Relaxed structures from a DFT study of these cases:
- an O vacancy with added N near the interface of amorphous Al2O3 on amorphous InGaZnO4
- an O vacancy near the interface of amorphous Al2O3 on amorphous InGaZnO4

They can include metastable forms and reference structures, such as a clean host or a free molecule. Learned potentials proposed many of the starting structures, and made any amorphous part.

A periodic cell (Al52Ga20In20NO157Zn20, charge -1), relaxed in r2SCAN:
270
Lattice="11 0 0 0 11 0 0 0 25.6374" pbc="T T T"
O 7.594 9.484 0.245
Ga 8.306 3.743 0.317
O 0.291 9.927 0.263
In 2.584 3.953 0.498
Zn 6.919 0.241 0.67
Zn 3.554 0.539 0.682
O 5.741 7.205 0.705
Ga 5.711 5.31 1.091
O 8.995 5.316 1.095
In 3.601 7.521 1.086
O 1.407 7.722 1.139
In 9.427 9.093 1.088
O 5.855 3.215 1.193
In 10.967 6.146 1.168
O 3.855 5.394 1.318
O 3.087 2.203 1.638
O 9.072 2.657 1.632
O 3.37 9.805 1.595
Zn 10.977 2.893 1.654
O 0.408 0.973 1.767
Zn 1.494 9.642 1.848
O 0.935 4.465 2.188
O 5.835 0.273 2.346
O 9.673 7.521 2.549
Ga 5.84 2.095 2.587
O 8.843 10.556 2.556
O 6.423 5.544 2.882
Zn 8.475 5.782 2.954
Ga 10.415 0.295 3.147
O 4.344 7.7 3.1
Ga 2.878 2.014 3.435
Zn 8.88 2.838 3.545
O 0.446 9.71 3.51
In 4.338 9.88 3.477
O 1.111 6.709 3.704
O 7.183 2.049 3.857
O 4.629 2.666 3.896
Zn 5.025 4.678 3.995
Ga 1.364 4.861 3.969
Ga 10.78 7.955 3.974
O 2.948 0.343 4.142
In 7.466 10.911 4.233
O 9.356 4.532 4.264
Zn 2.928 7.111 4.292
In 6.085 7.323 4.304
O 1.664 2.988 4.362
O 6.089 9.39 4.465
O 10.117 1.442 4.55
O 3.233 5.172 4.56
O 7.967 6.901 5.045
Zn 1.656 10.166 5.03
O 3.022 8.828 5.142
Ga 5.742 2.393 5.522
O 6.198 4.202 5.546
Zn 0.125 2.902 5.649
O 8.818 10.088 5.639
O 10.704 8.092 5.768
O 0.852 4.874 5.878
O 6.646 0.895 6.016
In 8.295 4.982 5.977
O 5.086 6.798 6.117
In 2.797 4.013 6.354
O 4.143 2.3 6.568
In 9.834 0.513 6.718
Zn 0.324 6.501 6.736
In 8.738 8.226 6.674
O 0.905 10.721 6.732
In 3.944 8.282 6.951
Zn 2.754 0.892 7.084
O 9.719 2.624 7.063
O 1.497 2.506 7.164
O 4.194 10.378 7.33
Zn 5.654 5.372 7.379
O 9.447 6.244 7.39
O 1.814 7.623 7.589
In 6.413 10.815 7.747
O 7.432 4.436 7.814
O 7.03 8.782 7.812
Ga 0.857 9.225 7.851
O 3.987 4.492 8.008
O 8.454 0.403 8.358
In 8.067 2.562 8.539
Ga 4.382 2.705 8.534
O 10.149 8.902 8.468
O 6.05 1.891 8.64
In 0.253 3.067 8.777
Zn 8.545 5.527 9.033
O 3.319 1.157 9.09
O 4.213 8.306 9.071
Ga 3.88 10.198 9.228
O 5.92 6.094 9.271
O 1.957 9.732 9.325
O 10.944 1.071 9.366
O 9.465 3.839 9.648
Zn 2.256 7.572 9.57
In 6.317 8.134 9.674
O 5.676 10.409 9.864
Zn 1.631 0.519 10.025
O 1.68 3.916 10.005
Ga 9.987 7.931 10.063
O 8.319 7.083 10.215
Ga 4.692 5.272 10.341
In 9.383 0.19 10.38
O 4.514 3.405 10.378
O 0.478 6.933 10.369
Zn 6.016 1.348 10.559
O 7.947 1.708 10.64
O 3.191 6.382 10.762
Ga 2.853 3.014 11.193
O 9.768 9.364 11.257
O 2.151 1.388 11.63
In 1.193 5.343 11.606
In 9.173 3.008 11.709
O 3.387 9.346 11.795
O 5.424 5.917 12.013
Zn 7.51 6.354 11.986
Ga 4.221 7.498 11.961
O 5.902 8.465 11.956
O 5.165 1.221 12.251
O -0.001 3.641 12.27
Zn 5.013 10.317 12.338
O 10.091 1.003 12.43
O 8.123 4.627 12.417
O 2.812 4.219 12.559
Ga 0.883 1.235 12.934
Ga 9.805 8.95 13.068
O 8.296 7.811 13.2
Ga 2.28 9.105 13.287
Zn 4.351 4.881 13.434
O 0.533 8.273 13.401
O 3.244 7.35 13.483
O 0.505 5.626 13.611
Ga 5.94 2.011 13.678
O 7.803 2.177 13.709
Ga 6.68 8.461 13.789
O 1.5 10.745 13.841
O 5.882 3.817 13.973
O 6.246 10.222 14.049
Al 0.065 3.985 14.077
Al 7.734 4.09 14.054
O 0.844 2.387 14.323
O 9.524 10.019 14.529
Al 0.604 6.982 14.643
In 9.299 1.13 14.791
O 9.416 3.752 14.813
O 7.448 5.636 14.97
O 3.086 9.242 15.073
O 5.694 7.647 15.192
O 4.13 5.701 15.329
Al 3.638 7.518 15.304
O 5.336 1.463 15.378
O 10.162 7.278 15.596
Al 1.916 10.453 15.593
O 1.961 6.768 15.699
Al 6.181 10.933 15.671
O 3.069 3.391 15.788
Al 5.838 5.724 15.824
O 0.678 4.254 15.965
Al 9.809 9.029 16.009
Al 1.393 2.505 16.058
Al 2.45 5.047 16.055
Al 8.576 6.533 16.073
O 7.833 0.289 16.216
O 2.247 0.993 16.285
O 8.159 8.339 16.297
O 0.448 9.699 16.349
Al 4.605 2.781 16.404
O 10.528 1.874 16.486
Al 9.784 3.577 16.662
O 5.766 4.121 16.736
O 5.509 9.768 16.8
Al 6.521 8.264 16.959
O 8.917 5.137 17.111
O 8.078 2.771 17.166
O 6.686 6.47 17.284
O 3.93 7.667 17.277
Al 7.289 4.265 17.666
O 2.72 10.172 17.704
Al 7.897 1.141 17.773
O 2.483 5.213 17.827
O 4.294 1.951 17.919
Al 4.171 9.306 17.853
O 1.538 2.595 18.034
Al 2.631 1.059 18.133
Al 0.97 9.6 18.067
Al 2.709 6.874 18.326
O 10.32 3.526 18.479
O 1.354 7.954 18.528
Al 10.879 1.804 18.632
O 10.196 9.128 18.567
O 6.481 0.541 18.651
Al 1.133 4.313 18.665
O 6.736 8.493 18.733
O 0.869 0.227 18.825
O 9.316 0.826 18.767
O 0.097 5.746 18.914
Al 7.206 6.703 19.165
Al 9.391 5.051 19.265
O 8.957 6.896 19.317
Al 10.687 7.447 19.273
N 7.477 4.755 19.363
Al 5.108 1.523 19.477
O 4.538 9.349 19.636
Al 9.474 10.311 19.666
Al 6.378 9.96 19.802
O 3.33 0.9 19.881
O 3.425 6.759 19.941
O 1.896 4.251 20.347
O 0.458 1.939 20.445
O 5.919 6.436 20.401
O 5.921 2.781 20.51
O 7.988 10.186 20.523
Al 0.976 0.219 20.716
Al 6.208 4.637 20.745
Al 4.832 7.787 20.743
O 5.553 0.339 20.884
O 2.069 9.775 20.861
Al 3.761 10.492 20.947
O 9.821 4.715 20.986
O 0.123 7.496 21.006
Al 2.96 5.489 21.071
O 10.443 10.395 21.093
Al 1.319 3.011 21.483
O 6.18 8.814 21.489
O 4.377 4.604 21.67
Al 6.58 1.664 21.823
Al 0.073 5.799 21.833
Al 1.67 8.182 21.777
O 3.611 8.241 22.025
Al 7.59 9.623 22.146
O 1.834 6.295 22.173
O 8.258 2.338 22.25
O 7.186 4.858 22.341
Al 8.853 4.186 22.378
O 1 0.488 22.54
O 2.718 2.449 22.495
O 0.494 3.982 22.667
O 3.865 10.928 22.773
Al 4.159 3.378 22.915
Al 10.613 10.256 22.877
O 6.994 0.112 23.023
O 9.063 9.089 23.002
O 9.825 5.959 23.129
O 5.614 2.388 23.158
Al 2.473 0.862 23.313
O 0.771 8.874 23.289
Al 4.155 7.924 23.65
Al 6.585 5.766 23.731
O 5.034 6.458 23.694
Al 5.353 10.836 23.744
Al 9.293 7.477 23.781
Al 8.698 1.72 23.87
O 10.001 0.537 24.201
O 9.315 3.541 24.202
O 7.595 7.172 24.213
Al 0.099 3.949 24.34
O 5.372 9.137 24.277
O 4.065 3.481 24.693
O 2.84 8.075 24.783
O 2.146 0.551 24.977
Al 5.712 2.646 25.037
Al 1.055 8.412 25.024
O 6.704 4.617 25.129
O 5.198 0.809 25.24
O 7.507 1.955 25.191
O 1.009 5.156 25.228
Al 6.572 8.225 25.218
O 10.275 7.685 25.254
O 0.571 2.589 25.367
Al 0.442 0.757 25.521

A periodic cell (Al52Ga20In20NO157Zn20, net moment 1 μB), relaxed in r2SCAN:
270
Lattice="11 0 0 0 11 0 0 0 25.6374" pbc="T T T"
O 7.587 9.494 0.233
O 0.296 9.931 0.249
Ga 8.31 3.766 0.327
In 2.582 3.957 0.501
Zn 6.958 0.264 0.692
Zn 3.56 0.549 0.692
O 5.72 7.196 0.673
Ga 5.701 5.308 1.095
O 8.982 5.339 1.111
In 3.59 7.522 1.083
O 1.404 7.733 1.143
In 9.425 9.101 1.063
O 5.85 3.229 1.186
In 10.962 6.157 1.195
O 3.847 5.396 1.321
O 3.09 2.213 1.647
O 9.09 2.671 1.618
O 3.359 9.815 1.594
Zn 10.994 2.901 1.656
O 0.419 0.979 1.754
Zn 1.482 9.653 1.853
O 0.937 4.476 2.197
O 5.834 0.288 2.357
O 9.65 7.553 2.549
O 8.807 10.608 2.472
Ga 5.81 2.119 2.586
O 6.4 5.555 2.881
Zn 8.455 5.821 2.971
Ga 10.381 0.308 3.102
O 4.306 7.7 3.095
Ga 2.849 2.03 3.443
Zn 8.861 2.882 3.521
O 0.411 9.733 3.506
In 4.289 9.88 3.49
O 1.055 6.722 3.712
O 7.173 2.088 3.833
O 4.601 2.683 3.899
Zn 4.992 4.695 3.991
Ga 1.342 4.877 3.985
Ga 10.741 7.989 3.987
O 2.914 0.358 4.143
In 7.39 10.921 4.141
O 9.357 4.556 4.271
Zn 2.879 7.123 4.276
In 6.04 7.322 4.305
O 1.641 3.007 4.376
O 10.111 1.472 4.499
O 6.041 9.386 4.463
O 3.208 5.192 4.573
O 7.935 6.897 5.016
Zn 1.618 10.197 5.04
O 2.968 8.837 5.133
Ga 5.709 2.418 5.517
O 6.172 4.225 5.544
O 8.777 10.065 5.492
Zn 0.117 2.957 5.666
O 10.66 8.126 5.787
O 6.577 0.884 5.943
O 0.846 4.908 5.902
In 8.277 4.988 5.977
O 5.058 6.823 6.131
In 2.786 4.043 6.386
In 9.773 0.549 6.506
O 4.13 2.324 6.591
In 8.672 8.243 6.614
Zn 0.284 6.53 6.748
O 0.832 10.751 6.728
In 3.875 8.29 6.945
O 9.707 2.635 7.028
Zn 2.723 0.928 7.111
O 1.482 2.524 7.179
O 4.132 10.394 7.316
Zn 5.641 5.39 7.38
O 9.404 6.296 7.399
O 1.744 7.675 7.607
In 6.339 10.82 7.675
O 7.419 4.435 7.807
O 7.024 8.809 7.8
Ga 0.804 9.284 7.881
O 3.986 4.509 8.033
O 8.421 0.413 8.152
In 8.073 2.556 8.517
O 6.061 1.879 8.639
Ga 4.394 2.713 8.556
O 10.101 9.032 8.591
In 0.237 3.045 8.803
Zn 8.533 5.511 9.037
O 3.312 1.167 9.122
O 4.182 8.322 9.056
Ga 3.858 10.217 9.225
O 5.912 6.108 9.268
O 1.934 9.756 9.34
O 10.933 1.101 9.51
O 9.434 3.807 9.647
Zn 2.239 7.598 9.577
In 6.294 8.142 9.657
O 5.681 10.392 9.816
O 1.7 3.878 10
In 9.336 10.938 10.006
Zn 1.625 0.509 10.111
Ga 9.978 7.893 10.107
O 8.305 7.069 10.22
Ga 4.68 5.278 10.336
O 4.538 3.411 10.379
O 0.473 6.906 10.353
Zn 6.091 1.277 10.549
O 8.044 1.519 10.584
O 3.187 6.402 10.759
Ga 2.883 2.985 11.193
O 9.758 9.361 11.274
In 1.209 5.312 11.577
O 2.174 1.379 11.696
In 9.185 2.85 11.723
O 3.381 9.364 11.808
O 5.892 8.483 11.946
O 5.427 5.93 12.008
Zn 7.516 6.277 11.959
Ga 4.216 7.507 11.961
O 5.2 1.222 12.227
O 10.963 3.666 12.239
O 8.117 4.538 12.38
Zn 5.005 10.326 12.359
O 2.846 4.226 12.523
O 10.112 1.059 12.736
Ga 0.932 1.258 13.034
Ga 9.802 8.934 13.071
O 8.302 7.752 13.195
Ga 2.293 9.133 13.312
Zn 4.351 4.895 13.431
O 0.555 8.278 13.38
O 3.261 7.367 13.501
O 0.61 5.603 13.617
Ga 5.922 2.036 13.67
O 7.779 2.178 13.745
Ga 6.692 8.442 13.746
O 1.515 10.747 13.918
O 5.872 3.837 13.986
Al 0.071 3.989 14.028
Al 7.745 4.062 14.039
O 6.248 10.195 14.045
O 1.01 2.516 14.322
Al 0.671 6.983 14.608
O 9.493 9.94 14.556
In 9.306 1.075 14.769
O 9.445 3.805 14.806
O 7.457 5.595 15.011
O 3.11 9.239 15.104
O 5.749 7.625 15.218
O 4.135 5.711 15.339
Al 3.644 7.516 15.319
O 5.319 1.46 15.366
O 10.219 7.24 15.551
Al 6.18 10.939 15.648
O 1.977 6.782 15.73
Al 1.939 10.436 15.662
O 3.08 3.411 15.834
Al 5.834 5.713 15.833
Al 8.669 6.482 16
Al 9.837 8.972 16.003
Al 1.417 2.521 16.072
O 0.672 4.267 16.08
Al 2.451 5.057 16.082
O 7.828 0.286 16.207
O 2.257 0.998 16.311
O 8.21 8.238 16.337
O 10.547 1.871 16.443
Al 4.607 2.772 16.41
O 0.45 9.665 16.392
Al 9.838 3.581 16.64
O 5.765 4.112 16.742
O 5.519 9.768 16.776
Al 6.53 8.253 16.893
O 8.931 5.143 17.137
O 8.095 2.785 17.175
O 3.963 7.669 17.29
O 6.648 6.426 17.387
Al 7.309 4.3 17.59
O 2.717 10.154 17.704
Al 7.909 1.143 17.755
Al 4.19 9.317 17.842
O 4.301 1.946 17.93
O 2.518 5.221 17.856
Al 2.64 1.054 18.145
O 1.546 2.579 18.063
Al 0.972 9.567 18.108
Al 2.749 6.879 18.343
O 10.323 3.497 18.487
O 6.492 0.558 18.648
Al 10.894 1.786 18.643
Al 1.157 4.306 18.641
O 1.374 7.928 18.577
O 10.189 9.067 18.628
O 9.329 0.807 18.746
O 6.793 8.594 18.672
O 0.864 0.202 18.844
O 0.094 5.728 18.905
Al 7.195 6.922 19.12
Al 9.457 4.972 19.28
Al 10.691 7.41 19.303
N 7.521 4.537 19.407
O 8.902 6.771 19.369
Al 5.115 1.518 19.479
O 4.568 9.338 19.625
Al 9.484 10.311 19.678
Al 6.39 10.009 19.791
O 3.341 0.877 19.886
O 3.485 6.742 19.952
O 1.894 4.257 20.347
O 5.988 6.402 20.304
O 0.461 1.931 20.457
O 5.968 2.779 20.497
O 7.994 10.209 20.532
Al 0.98 0.212 20.731
Al 4.861 7.767 20.745
Al 6.175 4.625 20.796
O 5.563 0.338 20.884
O 2.064 9.76 20.855
O 9.848 4.675 21.006
O 0.108 7.462 21.028
Al 3.763 10.46 20.957
Al 2.968 5.482 21.066
O 10.445 10.395 21.109
O 6.23 8.761 21.45
Al 1.322 3.013 21.485
O 4.401 4.593 21.645
Al 6.601 1.646 21.839
Al 1.666 8.182 21.783
Al 0.095 5.775 21.864
O 3.638 8.273 22.008
Al 7.597 9.617 22.149
O 1.863 6.307 22.171
O 8.265 2.344 22.268
O 7.189 4.873 22.337
Al 8.858 4.199 22.404
O 1.015 0.482 22.547
O 2.73 2.451 22.483
O 0.539 4.006 22.685
O 3.876 10.931 22.773
Al 4.164 3.379 22.92
Al 10.617 10.258 22.891
O 6.981 0.099 23.017
O 9.068 9.087 23.007
O 5.621 2.398 23.149
O 9.812 5.946 23.128
Al 2.487 0.868 23.315
O 0.774 8.869 23.288
O 5.033 6.452 23.617
Al 4.155 7.922 23.64
Al 6.586 5.774 23.738
Al 9.293 7.473 23.782
Al 5.352 10.835 23.763
Al 8.723 1.742 23.889
O 10.012 0.547 24.204
O 9.332 3.552 24.208
O 7.593 7.177 24.213
O 5.372 9.129 24.264
Al 0.115 3.962 24.354
O 4.069 3.49 24.689
O 2.839 8.061 24.772
O 2.163 0.56 24.978
Al 5.72 2.652 25.036
Al 1.056 8.408 25.026
O 6.707 4.621 25.122
O 5.207 0.818 25.248
O 7.515 1.965 25.192
O 1.005 5.176 25.243
O 10.278 7.682 25.25
Al 6.571 8.234 25.219
O 0.594 2.598 25.365
Al 0.458 0.763 25.518

A periodic cell (Al52Ga20In20NO157Zn20, charge +1), relaxed in r2SCAN:
270
Lattice="11 0 0 0 11 0 0 0 25.6374" pbc="T T T"
O 7.594 9.471 0.266
O 0.334 9.911 0.278
Ga 8.289 3.787 0.38
In 2.593 3.932 0.527
Zn 6.915 0.254 0.605
O 5.707 7.109 0.583
Zn 3.68 0.519 0.723
Ga 5.709 5.272 1.138
O 8.968 5.361 1.11
In 3.599 7.489 1.081
O 1.426 7.7 1.131
In 9.45 9.102 1.122
O 5.961 3.246 1.181
In 10.975 6.14 1.202
O 3.856 5.365 1.341
O 3.396 9.729 1.534
O 3.143 2.203 1.627
O 9.1 2.659 1.599
Zn 10.998 2.874 1.669
O 0.466 0.974 1.776
Zn 1.536 9.612 1.869
O 5.62 0.331 2.097
O 0.943 4.451 2.185
Ga 5.831 2.082 2.562
O 9.717 7.52 2.563
O 8.899 10.546 2.587
O 6.434 5.553 2.896
Zn 8.488 5.807 3
O 4.403 7.69 3.077
Ga 10.479 0.29 3.165
Ga 2.909 2.001 3.425
In 4.407 9.875 3.406
Zn 8.866 2.808 3.529
O 0.496 9.699 3.523
O 1.158 6.699 3.684
O 7.197 1.929 3.78
O 4.656 2.663 3.891
Zn 5.057 4.683 4.044
Ga 1.39 4.847 3.967
Ga 10.834 7.944 3.99
O 2.989 0.305 4.062
O 9.338 4.5 4.252
Zn 2.981 7.101 4.283
In 6.13 7.351 4.313
O 6.212 9.426 4.309
O 1.691 2.965 4.353
In 7.634 10.915 4.364
O 10.108 1.457 4.518
O 3.251 5.162 4.567
O 8.008 6.896 5.042
Zn 1.741 10.147 5.022
O 3.107 8.81 5.138
Ga 5.718 2.352 5.534
O 6.232 4.144 5.55
Zn 0.104 2.855 5.625
O 0.834 4.837 5.846
O 10.751 8.064 5.78
O 8.938 10.114 5.773
O 6.655 0.883 6.035
In 8.315 4.963 5.982
O 5.134 6.786 6.106
In 2.778 3.976 6.334
O 4.114 2.26 6.552
Zn 0.346 6.458 6.731
In 8.779 8.209 6.703
O 0.994 10.681 6.734
In 9.945 0.478 6.959
In 3.975 8.247 6.97
Zn 2.743 0.859 7.104
O 9.708 2.601 7.088
O 1.472 2.488 7.16
Zn 5.66 5.344 7.376
O 9.472 6.223 7.396
O 4.21 10.348 7.356
O 1.851 7.563 7.591
O 7.445 4.443 7.819
O 7.032 8.775 7.807
Ga 0.902 9.164 7.827
In 6.388 10.809 7.774
O 3.974 4.473 7.979
O 8.395 0.387 8.427
O 10.182 8.886 8.446
In 8.041 2.567 8.544
Ga 4.347 2.694 8.523
O 6.02 1.902 8.616
In 0.242 3.069 8.768
Zn 8.559 5.522 9.035
O 3.29 1.152 9.089
O 4.22 8.278 9.092
O 10.901 1.006 9.232
O 5.921 6.072 9.262
O 1.953 9.704 9.327
Ga 3.86 10.168 9.252
Zn 2.248 7.518 9.575
O 9.474 3.84 9.674
In 6.326 8.111 9.662
O 5.639 10.428 9.905
Zn 1.59 0.507 9.988
O 1.623 3.916 10.05
Ga 9.998 7.921 10.048
O 8.324 7.074 10.211
Ga 4.694 5.27 10.336
In 9.336 0.206 10.39
O 4.487 3.408 10.372
O 0.473 6.912 10.397
Zn 5.979 1.398 10.536
O 7.901 1.767 10.643
O 3.186 6.35 10.776
Ga 2.841 3.024 11.198
O 9.759 9.357 11.224
O 2.092 1.407 11.595
In 9.156 3.035 11.707
In 1.152 5.318 11.662
O 3.373 9.352 11.775
Ga 4.207 7.503 11.938
O 5.886 8.461 11.903
O 5.431 5.908 12.012
Zn 7.513 6.354 11.982
O 5.137 1.272 12.233
Zn 5.007 10.352 12.234
O 10.041 0.987 12.314
O 0.008 3.541 12.394
O 8.178 4.663 12.494
O 2.783 4.196 12.607
Ga 0.799 1.31 12.87
Ga 9.788 8.938 13.018
O 8.275 7.816 13.201
Ga 2.243 9.115 13.25
Zn 4.36 4.893 13.411
O 0.501 8.274 13.441
O 3.221 7.358 13.456
Ga 5.972 2.03 13.635
O 0.343 5.633 13.609
O 7.845 2.221 13.736
Ga 6.644 8.501 13.707
O 1.44 10.78 13.759
O 5.876 3.823 14.025
O 6.276 10.285 13.951
Al 7.713 4.119 14.104
Al 10.949 4 14.189
O 0.433 2.201 14.445
O 9.53 10.031 14.472
In 9.37 1.128 14.748
Al 0.545 6.964 14.667
O 9.312 3.858 15.032
O 7.381 5.642 15.02
O 5.632 7.768 15.113
O 2.999 9.264 15.057
O 5.322 1.466 15.318
O 4.137 5.712 15.33
Al 3.635 7.55 15.253
Al 1.806 10.48 15.496
Al 6.189 10.958 15.576
O 2.993 3.343 15.698
O 1.954 6.767 15.67
O 10.098 7.238 15.654
O 0.732 4.274 15.888
Al 5.811 5.624 15.906
Al 9.777 9.027 15.931
Al 2.458 5.039 15.994
Al 1.28 2.511 16.092
Al 8.437 6.597 16.098
O 7.848 0.285 16.152
O 2.117 0.979 16.289
Al 4.484 2.699 16.316
O 8.119 8.416 16.274
O 0.392 9.71 16.356
O 10.397 1.921 16.671
O 5.457 9.861 16.734
Al 9.488 3.512 16.834
O 5.572 4.06 16.832
Al 6.424 8.352 16.822
O 6.612 6.619 17.196
O 7.887 2.698 17.339
O 8.786 5.231 17.329
O 3.946 7.728 17.263
Al 7.904 1.002 17.749
O 2.509 5.219 17.786
Al 4.167 9.375 17.827
O 2.704 10.206 17.766
O 4.237 1.88 17.856
O 1.522 2.619 18.04
Al 2.579 1.043 18.133
Al 6.699 3.717 18.121
Al 0.969 9.631 18.068
Al 2.738 6.89 18.276
O 10.304 3.597 18.514
O 1.401 7.984 18.543
O 6.438 0.505 18.593
Al 10.836 1.83 18.623
Al 1.18 4.325 18.638
N 7.859 5.01 18.59
O 6.729 8.583 18.657
O 10.253 9.164 18.657
O 0.852 0.271 18.843
O 9.278 0.815 18.824
O 0.203 5.802 18.969
Al 7.3 6.856 18.969
Al 9.57 5.15 19.299
Al 10.755 7.52 19.317
Al 5.088 1.552 19.416
O 9.023 6.986 19.403
O 4.568 9.419 19.648
O 5.959 3.308 19.725
Al 9.472 10.314 19.72
Al 6.395 10.018 19.764
O 3.379 0.881 19.906
O 3.516 6.72 19.901
O 6.053 6.356 20.211
O 1.901 4.236 20.336
O 0.417 1.972 20.459
O 7.975 10.162 20.544
Al 0.908 0.253 20.733
Al 4.886 7.763 20.683
O 1.955 9.758 20.824
O 5.766 0.71 20.867
Al 5.949 4.733 20.916
Al 3.613 10.387 20.923
O 9.766 4.731 20.997
Al 2.919 5.502 21.028
O 0.116 7.506 21.062
O 10.39 10.453 21.166
O 6.18 8.78 21.447
Al 1.31 3.015 21.494
O 4.318 4.548 21.632
Al 1.643 8.198 21.807
Al 0.066 5.814 21.864
O 3.61 8.296 21.951
Al 6.765 1.495 22.076
Al 7.604 9.536 22.146
O 1.851 6.305 22.163
O 8.343 2.315 22.335
O 7.174 4.856 22.268
Al 8.884 4.239 22.448
O 1.032 0.498 22.543
O 2.708 2.463 22.519
O 0.48 4.021 22.659
O 3.889 10.921 22.675
Al 10.626 10.269 22.929
O 5.692 2.529 23.036
Al 4.139 3.37 22.954
O 9.078 9.074 23.023
O 9.773 5.952 23.123
O 6.949 10.975 23.057
Al 2.509 0.853 23.317
O 0.789 8.89 23.311
O 5.045 6.414 23.406
Al 4.137 7.861 23.586
Al 6.588 5.768 23.718
Al 5.3 10.732 23.739
Al 9.288 7.476 23.815
Al 8.873 1.808 23.985
O 9.373 3.586 24.247
O 7.574 7.181 24.186
O 10.074 0.539 24.25
O 5.334 9.06 24.276
Al 0.165 3.949 24.364
O 4.109 3.494 24.699
O 2.835 7.964 24.729
O 2.236 0.518 24.982
Al 5.779 2.695 24.996
Al 1.073 8.386 25.042
O 5.201 0.86 25.092
O 6.718 4.584 25.053
O 7.539 1.942 25.155
O 1.037 5.17 25.237
Al 6.579 8.222 25.237
O 10.281 7.679 25.264
O 0.647 2.574 25.355
Al 0.544 0.733 25.562
